Relaxed surfaces of Pd3Zn6B2O12 (Cmmm)

Miller indices refer to the conventional cell with roughly a = 9.7 Å, b = 18.2 Å, c = 3.1 Å. A slab's termination, or an adsorbate's site, needn't be the most stable one. Unless it was free, the lattice is the bulk crystal's, which may come from another functional.

A (110) slab (4 B, 24 O, 6 Pd and 12 Zn atoms), relaxed in r2SCAN:
46
Lattice="3.1256 0 0 0 10.3373 0 0 0 29.8271" pbc="T T F"
O 1.563 8.505 7.176
O 0 3.495 7.621
O 0 1.113 7.712
Zn 1.563 4.551 7.882
Pd 0 7.435 7.875
Zn 1.563 10.227 7.928
B 0 2.295 8.371
O 1.563 6.248 8.61
O 0 2.446 9.75
O 1.563 10.246 9.917
Zn 1.563 6.331 10.538
Pd 0 9.171 10.633
Zn 1.563 1.672 10.708
O 1.563 8.089 11.343
O 0 5.466 11.385
O 1.563 1.617 12.658
B 0 5.514 12.767
Zn 1.563 7.882 13.29
Pd 0 0.454 13.367
O 0 4.327 13.476
O 0 6.709 13.455
Zn 1.563 3.219 13.769
O 1.563 9.662 14.096
O 1.563 3.02 15.731
Zn 1.563 9.464 16.058
O 0 5.973 16.373
O 0 8.355 16.352
Pd 0 1.892 16.46
Zn 1.563 4.801 16.537
B 0 7.169 17.06
O 1.563 0.728 17.169
O 0 7.216 18.443
O 1.563 4.593 18.484
Zn 1.563 0.673 19.119
Pd 0 3.511 19.194
Zn 1.563 6.352 19.289
O 1.563 2.437 19.91
O 0 10.236 20.077
O 1.563 6.435 21.217
B 0 0.05 21.456
Zn 1.563 2.455 21.899
Zn 1.563 8.132 21.945
Pd 0 5.248 21.952
O 0 1.233 22.115
O 0 9.187 22.206
O 1.563 4.178 22.651
